Relaxed surfaces of Cu2ZnSnSeS3 (P1)

Miller indices refer to the conventional cell with roughly a = 5.5 Å, b = 5.5 Å, c = 6.8 Å, alpha = 114.2°, beta = 114.0°, gamma = 90.0°. A slab's termination, or an adsorbate's site, needn't be the most stable one. Unless it was free, the lattice is the bulk crystal's, which may come from another functional.

A (01-1) slab (4 Cu, 6 S, 2 Se, 2 Sn and 2 Zn atoms), relaxed in RPBE with the first 10 atoms held:
16
Lattice="5.616 0 0 2.8054 6.269 0 0 0 23.797" pbc="T T F"
S 4.34 2 6.241
Cu 2.822 0.542 6.728
Cu 3.083 3.402 7.487
S 4.137 5.533 7.662
Sn 5.55 1.292 8.314
S 7.045 3.212 9.01
Zn 5.532 4.989 9.596
Se 4.113 0.649 10.388
Cu 2.679 2.636 10.909
S 4.094 4.43 11.456
Cu 2.794 6.202 12.3
S 1.312 1.853 12.627
Sn 5.548 3.821 13.445
Zn 3.068 1.424 14.097
S 7.02 5.688 14.056
Se 4.152 3.101 15.423

A (01-1) slab with H added as an adsorbate (4 Cu, 1 H, 6 S, 2 Se, 2 Sn and 2 Zn atoms), relaxed in RPBE with the first 10 atoms held:
17
Lattice="5.616 0 0 2.8054 6.269 0 0 0 23.797" pbc="T T F"
Se 4.177 3.137 5.871
Zn 3.097 1.453 7.191
S 7.052 5.721 7.278
Sn 5.566 3.855 7.854
S 1.332 1.879 8.656
Cu 2.841 6.25 9.06
S 4.094 4.43 9.841
Cu 2.679 2.636 10.388
Se 4.113 0.649 10.909
Zn 5.532 4.989 11.701
S 7 3.19 12.253
Sn 5.329 1.384 13.204
S 4.131 5.545 13.565
Cu 2.742 3.69 14.022
Cu 2.257 0.804 14.847
S 2.902 2.547 16.015
H 1.684 2.824 16.551

A (01-1) slab with H added as an adsorbate (4 Cu, 1 H, 6 S, 2 Se, 2 Sn and 2 Zn atoms, net moment 0.8 μB), relaxed in RPBE with the first 10 atoms held:
17
Lattice="5.616 0 0 2.8054 6.269 0 0 0 23.797" pbc="T T F"
S 4.34 2 6.241
Cu 2.822 0.542 6.728
Cu 3.083 3.402 7.487
S 4.137 5.533 7.662
Sn 5.55 1.292 8.314
S 7.045 3.212 9.01
Zn 5.532 4.989 9.596
Se 4.113 0.649 10.388
Cu 2.679 2.636 10.909
S 4.094 4.43 11.456
Cu 2.863 6.227 12.271
S 1.397 1.839 12.683
Sn 5.523 3.813 13.553
S 7.14 5.723 14.085
Zn 2.996 1.308 14.248
H 2.856 3.92 15.645
Se 3.785 2.812 15.992

A (01-1) slab with H added as an adsorbate (4 Cu, 1 H, 6 S, 2 Se, 2 Sn and 2 Zn atoms, net moment 0.7 μB), relaxed in RPBE with the first 10 atoms held:
17
Lattice="5.616 0 0 2.8054 6.269 0 0 0 23.797" pbc="T T F"
S 4.34 2 6.241
Cu 2.822 0.542 6.728
Cu 3.083 3.402 7.487
S 4.137 5.533 7.662
Sn 5.55 1.292 8.314
S 7.045 3.212 9.01
Zn 5.532 4.989 9.596
Se 4.113 0.649 10.388
Cu 2.679 2.636 10.909
S 4.094 4.43 11.456
Cu 0.139 0.002 12.155
S 1.419 1.847 12.684
Sn 5.461 3.781 13.593
S 7.025 6.012 13.937
Zn 2.96 1.729 14.367
H 7.69 5.671 15.074
Se 3.918 3.37 15.747

A (01-1) slab with H added as an adsorbate (4 Cu, 1 H, 6 S, 2 Se, 2 Sn and 2 Zn atoms), relaxed in RPBE with the first 10 atoms held:
17
Lattice="5.616 0 0 2.8054 6.269 0 0 0 23.797" pbc="T T F"
S 4.34 2 6.241
Cu 2.822 0.542 6.728
Cu 3.083 3.402 7.487
S 4.137 5.533 7.662
Sn 5.55 1.292 8.314
S 7.045 3.212 9.01
Zn 5.532 4.989 9.596
Se 4.113 0.649 10.388
Cu 2.679 2.636 10.909
S 4.094 4.43 11.456
Cu 0.452 0.205 11.749
S 1.46 1.901 12.775
Sn 5.658 4.07 13.607
Zn 3.008 1.725 14.474
H 7.85 6.162 14.767
S 6.627 5.975 15.32
Se 4.039 3.55 15.55

A (01-1) slab with H added as an adsorbate (4 Cu, 1 H, 6 S, 2 Se, 2 Sn and 2 Zn atoms, net moment 0.8 μB), relaxed in RPBE with the first 10 atoms held:
17
Lattice="5.616 0 0 2.8054 6.269 0 0 0 23.797" pbc="T T F"
S 4.34 2 6.241
Cu 2.822 0.542 6.728
Cu 3.083 3.402 7.487
S 4.137 5.533 7.662
Sn 5.55 1.292 8.314
S 7.045 3.212 9.01
Zn 5.532 4.989 9.596
Se 4.113 0.649 10.388
Cu 2.679 2.636 10.909
S 4.094 4.43 11.456
Cu 0.462 0.207 11.747
S 1.445 1.911 12.783
Sn 5.697 4.11 13.586
Zn 3.019 1.751 14.465
H 7.877 6.209 14.856
S 6.628 6.013 15.339
Se 4.072 3.577 15.511

A (01-1) slab with H added as an adsorbate (4 Cu, 1 H, 6 S, 2 Se, 2 Sn and 2 Zn atoms, net moment 0.9 μB), relaxed in RPBE with the first 10 atoms held:
17
Lattice="5.616 0 0 2.8054 6.269 0 0 0 23.797" pbc="T T F"
Se 4.177 3.137 5.871
Zn 3.097 1.453 7.191
S 7.052 5.721 7.278
Sn 5.566 3.855 7.854
S 1.332 1.879 8.656
Cu 2.841 6.25 9.06
S 4.094 4.43 9.841
Cu 2.679 2.636 10.388
Se 4.113 0.649 10.909
Zn 5.532 4.989 11.701
S 7.013 3.194 12.266
Sn 5.529 1.315 13.021
S 4.233 5.627 13.645
Cu 2.666 3.908 14.123
Cu 6.23 6.193 14.659
S 4.085 2.078 14.856
H 7.06 4.802 14.884

A (01-1) slab (4 Cu, 6 S, 2 Se, 2 Sn and 2 Zn atoms), relaxed in RPBE with the first 10 atoms held:
16
Lattice="5.616 0 0 2.8054 6.269 0 0 0 23.797" pbc="T T F"
Se 4.177 3.137 5.871
Zn 3.097 1.453 7.191
S 7.052 5.721 7.278
Sn 5.566 3.855 7.854
S 1.332 1.879 8.656
Cu 2.841 6.25 9.06
S 4.094 4.43 9.841
Cu 2.679 2.636 10.388
Se 4.113 0.649 10.909
Zn 5.532 4.989 11.701
S 7.025 3.2 12.322
Sn 5.533 1.279 12.996
S 4.13 5.526 13.637
Cu 3.079 3.391 13.828
Cu 2.817 0.529 14.577
S 4.332 1.986 15.075
